Relaxed structures from a DFT study of Ti(OMe)4 adsorbed on bare Ge(100), with buckled dimers (p(2×2))

They can include metastable forms and reference structures, such as a clean host or a free molecule. Learned potentials proposed many of the starting structures, and made any amorphous part.

A slab (C4Ge56H28O4Ti), relaxed in r2SCAN+rVV10 with the first 32 atoms held:
93
Lattice="11.3135 0 0 0 11.3135 0 0 0 34" pbc="T T F"
H 3.683 0.842 5.007
H 9.322 0.855 5
H 4.815 1.974 5.007
H 10.459 1.992 5
H 0.855 3.665 5
H 6.498 3.683 5.007
H 1.992 4.802 5
H 7.63 4.815 5.007
H 3.665 6.511 5
H 9.34 6.498 5.007
H 4.802 7.649 5
H 10.472 7.63 5.007
H 0.842 9.34 5.007
H 6.511 9.322 5
H 1.974 10.472 5.007
H 7.649 10.459 5
Ge 2.828 0 5.938
Ge 8.485 0 5.938
Ge 0 2.828 5.938
Ge 5.657 2.828 5.938
Ge 2.828 5.657 5.938
Ge 8.485 5.657 5.938
Ge 0 8.485 5.938
Ge 5.657 8.485 5.938
Ge 1.414 1.414 7.353
Ge 7.071 1.414 7.353
Ge 4.243 4.243 7.353
Ge 9.899 4.243 7.353
Ge 1.414 7.071 7.353
Ge 7.071 7.071 7.353
Ge 4.243 9.899 7.353
Ge 9.899 9.899 7.353
Ge 11.3 0.03 8.755
Ge 8.526 2.804 8.761
Ge 2.785 2.859 8.768
Ge 0.016 5.618 8.757
Ge 5.657 5.664 8.762
Ge 2.881 8.448 8.752
Ge 8.442 8.519 8.759
Ge 5.646 11.312 8.768
Ge 1.453 9.909 10.046
Ge 4.198 1.426 10.126
Ge 7.096 4.232 10.107
Ge 9.876 7.054 10.055
Ge 7.044 9.925 10.245
Ge 9.927 1.436 10.261
Ge 1.388 4.227 10.282
Ge 4.268 7.043 10.252
Ge 0.035 8.462 11.33
Ge 2.772 0.016 11.529
Ge 5.66 2.828 11.482
Ge 8.511 5.645 11.507
Ge 8.478 0.034 11.663
Ge 2.83 5.641 11.694
Ge 5.645 8.499 11.713
Ge 11.312 2.818 11.81
Ge 9.954 9.774 12.808
Ge 1.426 7.235 12.923
Ge 7.092 1.551 13.069
Ge 4.21 4.093 13.066
Ge 9.739 4.242 13.14
Ge 7.195 7.099 13.056
Ge 4.063 9.85 13.063
Ge 1.524 1.381 13.192
Ge 4.943 0.673 13.856
Ge 6.348 4.954 13.888
Ge 10.703 6.38 13.997
Ge 0.596 10.521 14.097
Ge 8.99 8.174 14.385
Ge 2.399 8.791 14.611
Ge 3.292 2.382 14.688
Ge 8.021 3.254 14.696
H 9.133 11.157 15.412
H 1.835 5.891 15.882
O 11.197 6.6 15.94
O 10.982 10.312 15.894
H 10.362 0.966 16.058
C 9.943 11.274 16.141
H 0.587 4.708 16.365
C 0.916 5.745 16.456
Ti 10.774 8.424 16.586
H 9.547 11.125 17.147
H 7.392 8.338 17.255
H 1.096 5.993 17.501
H 8.098 6.722 17.456
H 1.92 10.371 17.579
O 9.399 8.306 17.7
O 0.829 8.639 17.71
C 8.111 7.75 17.83
H 2.86 8.887 17.834
C 1.934 9.406 18.098
H 7.831 7.753 18.887
H 1.9 9.572 19.178

A slab (C4Ge56H28O4Ti), relaxed in r2SCAN+rVV10 with the first 32 atoms held:
93
Lattice="11.3135 0 0 0 11.3135 0 0 0 34" pbc="T T F"
H 3.683 0.842 5.007
H 9.322 0.855 5
H 4.815 1.974 5.007
H 10.459 1.992 5
H 0.855 3.665 5
H 6.498 3.683 5.007
H 1.992 4.802 5
H 7.63 4.815 5.007
H 3.665 6.511 5
H 9.34 6.498 5.007
H 4.802 7.649 5
H 10.472 7.63 5.007
H 0.842 9.34 5.007
H 6.511 9.322 5
H 1.974 10.472 5.007
H 7.649 10.459 5
Ge 2.828 0 5.938
Ge 8.485 0 5.938
Ge 0 2.828 5.938
Ge 5.657 2.828 5.938
Ge 2.828 5.657 5.938
Ge 8.485 5.657 5.938
Ge 0 8.485 5.938
Ge 5.657 8.485 5.938
Ge 1.414 1.414 7.353
Ge 7.071 1.414 7.353
Ge 4.243 4.243 7.353
Ge 9.899 4.243 7.353
Ge 1.414 7.071 7.353
Ge 7.071 7.071 7.353
Ge 4.243 9.899 7.353
Ge 9.899 9.899 7.353
Ge 11.305 0.013 8.755
Ge 8.528 2.784 8.758
Ge 2.785 2.873 8.763
Ge 0.011 5.646 8.762
Ge 5.642 5.665 8.755
Ge 2.872 8.442 8.759
Ge 8.446 8.525 8.762
Ge 5.665 11.306 8.763
Ge 4.22 1.437 10.089
Ge 7.084 4.221 10.069
Ge 9.882 7.089 10.086
Ge 1.434 9.884 10.072
Ge 9.925 1.395 10.259
Ge 1.395 4.262 10.27
Ge 4.26 7.046 10.26
Ge 7.052 9.919 10.261
Ge 8.492 5.623 11.444
Ge 5.665 2.826 11.472
Ge 0.032 8.475 11.451
Ge 2.83 11.306 11.473
Ge 8.493 -0.001 11.714
Ge 11.31 2.828 11.727
Ge 2.828 5.661 11.73
Ge 5.659 8.477 11.713
Ge 9.739 4.23 13.033
Ge 7.222 7.069 13.02
Ge 1.427 7.231 13.041
Ge 9.904 9.754 13.025
Ge 1.569 1.443 13.068
Ge 7.118 1.565 13.065
Ge 4.218 4.09 13.067
Ge 4.095 9.855 13.064
Ge 4.979 0.681 13.839
Ge 6.368 4.941 13.85
Ge 0.72 10.608 13.854
Ge 10.679 6.286 14.006
Ge 8.933 8.039 14.549
Ge 3.291 2.369 14.663
Ge 8.074 3.268 14.67
Ge 2.393 8.9 14.67
H 1.65 5.2 15.602
H 0.404 3.937 15.779
O 11.034 5.894 15.88
C 0.739 4.915 16.135
H 6.563 7.326 16.344
H 9.736 10.213 16.552
H 6.3 5.624 16.821
C 6.775 6.569 17.108
H 0.112 10.223 17.131
H 0.935 4.883 17.205
O 8.154 6.377 17.234
Ti 9.875 6.845 17.188
C 10.404 9.905 17.364
O 10.374 8.517 17.524
H 6.351 6.897 18.061
H 10.087 10.391 18.291
O 10.506 5.911 18.6
H 10.573 3.855 18.761
H 8.982 4.59 19.056
C 10.06 4.718 19.199
H 10.283 4.749 20.269

A slab (C4Ge56H28O4Ti), relaxed in r2SCAN+rVV10 with the first 32 atoms held:
93
Lattice="11.3135 0 0 0 11.3135 0 0 0 34" pbc="T T F"
H 3.683 0.842 5.007
H 9.322 0.855 5
H 4.815 1.974 5.007
H 10.459 1.992 5
H 0.855 3.665 5
H 6.498 3.683 5.007
H 1.992 4.802 5
H 7.63 4.815 5.007
H 3.665 6.511 5
H 9.34 6.498 5.007
H 4.802 7.649 5
H 10.472 7.63 5.007
H 0.842 9.34 5.007
H 6.511 9.322 5
H 1.974 10.472 5.007
H 7.649 10.459 5
Ge 2.828 0 5.938
Ge 8.485 0 5.938
Ge 0 2.828 5.938
Ge 5.657 2.828 5.938
Ge 2.828 5.657 5.938
Ge 8.485 5.657 5.938
Ge 0 8.485 5.938
Ge 5.657 8.485 5.938
Ge 1.414 1.414 7.353
Ge 7.071 1.414 7.353
Ge 4.243 4.243 7.353
Ge 9.899 4.243 7.353
Ge 1.414 7.071 7.353
Ge 7.071 7.071 7.353
Ge 4.243 9.899 7.353
Ge 9.899 9.899 7.353
Ge 11.304 0.009 8.76
Ge 8.528 2.785 8.757
Ge 2.785 2.873 8.762
Ge 0.012 5.651 8.756
Ge 5.649 5.665 8.762
Ge 2.874 8.44 8.759
Ge 8.441 8.529 8.763
Ge 5.664 11.3 8.758
Ge 4.226 1.433 10.077
Ge 7.093 4.218 10.08
Ge 9.88 7.087 10.079
Ge 1.435 9.875 10.079
Ge 9.917 1.395 10.259
Ge 1.394 4.273 10.261
Ge 4.264 7.052 10.266
Ge 7.042 9.918 10.266
Ge 2.823 0.002 11.462
Ge 5.638 2.836 11.457
Ge 8.48 5.668 11.455
Ge 11.308 8.49 11.468
Ge 8.466 0.014 11.715
Ge 11.297 2.851 11.71
Ge 2.83 5.661 11.728
Ge 5.658 8.477 11.734
Ge 1.553 1.468 13.035
Ge 4.25 4.102 13.029
Ge 7.23 7.06 13.035
Ge 9.844 9.755 13.048
Ge 7.106 1.597 13.056
Ge 9.728 4.222 13.056
Ge 1.439 7.233 13.067
Ge 4.083 9.875 13.062
Ge 4.968 0.707 13.81
Ge 10.607 6.361 13.831
Ge 0.654 10.66 13.822
Ge 6.298 5.014 14.069
Ge 3.283 2.393 14.606
Ge 8.913 8.039 14.643
Ge 8.063 3.264 14.698
Ge 2.334 8.986 14.656
H 4.325 7.053 15.104
H 5.912 7.676 15.652
O 5.641 5.63 15.863
C 5.106 6.971 15.863
H 1.541 4.146 16.206
H 1.599 5.911 16.478
H 6.58 1.278 16.571
H 4.679 7.193 16.843
C 1.794 4.931 16.927
H 4.87 1.009 17.02
O 5.575 2.925 17.23
C 5.789 1.542 17.28
Ti 4.892 4.553 17.29
O 3.147 4.842 17.28
H 1.173 4.816 17.819
H 6.105 1.253 18.286
O 5.53 5.341 18.774
H 7.285 4.298 19.161
H 7.406 6.071 19.186
C 6.767 5.221 19.441
H 6.595 5.22 20.52

A slab (C4Ge56H28O4Ti), relaxed in r2SCAN+rVV10 with the first 32 atoms held:
93
Lattice="11.3135 0 0 0 11.3135 0 0 0 34" pbc="T T F"
H 3.683 0.842 5.007
H 9.322 0.855 5
H 4.815 1.974 5.007
H 10.459 1.992 5
H 0.855 3.665 5
H 6.498 3.683 5.007
H 1.992 4.802 5
H 7.63 4.815 5.007
H 3.665 6.511 5
H 9.34 6.498 5.007
H 4.802 7.649 5
H 10.472 7.63 5.007
H 0.842 9.34 5.007
H 6.511 9.322 5
H 1.974 10.472 5.007
H 7.649 10.459 5
Ge 2.828 0 5.938
Ge 8.485 0 5.938
Ge 0 2.828 5.938
Ge 5.657 2.828 5.938
Ge 2.828 5.657 5.938
Ge 8.485 5.657 5.938
Ge 0 8.485 5.938
Ge 5.657 8.485 5.938
Ge 1.414 1.414 7.353
Ge 7.071 1.414 7.353
Ge 4.243 4.243 7.353
Ge 9.899 4.243 7.353
Ge 1.414 7.071 7.353
Ge 7.071 7.071 7.353
Ge 4.243 9.899 7.353
Ge 9.899 9.899 7.353
Ge 11.305 0.008 8.763
Ge 8.525 2.789 8.762
Ge 2.784 2.871 8.758
Ge 0.013 5.649 8.755
Ge 5.647 5.668 8.762
Ge 2.872 8.441 8.763
Ge 8.442 8.529 8.759
Ge 5.665 11.299 8.755
Ge 4.221 1.427 10.069
Ge 7.089 4.224 10.086
Ge 9.885 7.091 10.072
Ge 1.437 9.876 10.089
Ge 9.918 1.396 10.261
Ge 1.395 4.268 10.259
Ge 4.262 7.052 10.27
Ge 7.046 9.918 10.26
Ge 5.624 2.835 11.444
Ge 8.476 5.688 11.449
Ge 2.826 0.008 11.472
Ge 11.306 8.487 11.473
Ge 8.477 0.003 11.713
Ge 11.312 2.837 11.714
Ge 2.828 5.654 11.727
Ge 5.66 8.486 11.729
Ge 7.07 1.567 13.022
Ge 4.229 4.082 13.031
Ge 9.754 4.248 13.025
Ge 7.231 7.085 13.038
Ge 1.565 1.462 13.065
Ge 1.443 7.226 13.068
Ge 9.855 9.752 13.064
Ge 4.09 9.876 13.067
Ge 0.681 10.636 13.839
Ge 4.941 0.712 13.85
Ge 10.608 6.377 13.853
Ge 6.285 5.024 14.002
Ge 8.038 3.279 14.551
Ge 3.267 2.418 14.671
Ge 8.9 8.05 14.669
Ge 2.369 8.949 14.663
H 5.23 7.326 15.59
H 3.945 6.102 15.764
O 5.888 5.385 15.874
C 4.927 6.421 16.123
H 7.324 0.904 16.347
H 10.192 4.09 16.583
H 5.621 0.625 16.812
C 6.559 1.115 17.101
H 10.169 5.788 17.136
O 6.347 2.493 17.21
Ti 6.818 4.215 17.185
H 4.893 6.619 17.193
C 9.873 4.765 17.386
O 8.485 4.71 17.55
H 6.883 0.706 18.062
H 10.365 4.472 18.317
O 5.859 4.836 18.585
H 3.797 4.9 18.631
H 4.517 3.316 18.988
C 4.635 4.396 19.123
H 4.606 4.633 20.189

The free adsorbate (C4H12O4Ti), relaxed in r2SCAN+rVV10:
21
C4H12O4Ti
Ti 0 -0.001 -0.008
C -0.805 2.496 -1.533
O 0.01 1.452 -1.077
H -1.735 2.552 -0.958
H -0.276 3.448 -1.434
H -1.053 2.347 -2.588
C 1.079 -2.581 -1.185
O 0.196 -1.516 -0.966
H 0.535 -3.529 -1.14
H 1.873 -2.598 -0.431
H 1.537 -2.493 -2.175
C 2.396 0.982 1.582
O 1.375 0.125 1.152
H 2.16 1.381 2.574
H 2.528 1.819 0.89
H 3.339 0.431 1.647
C -2.669 -0.896 1.138
O -1.58 -0.063 0.859
H -2.634 -1.227 2.181
H -2.668 -1.779 0.49
H -3.604 -0.35 0.981
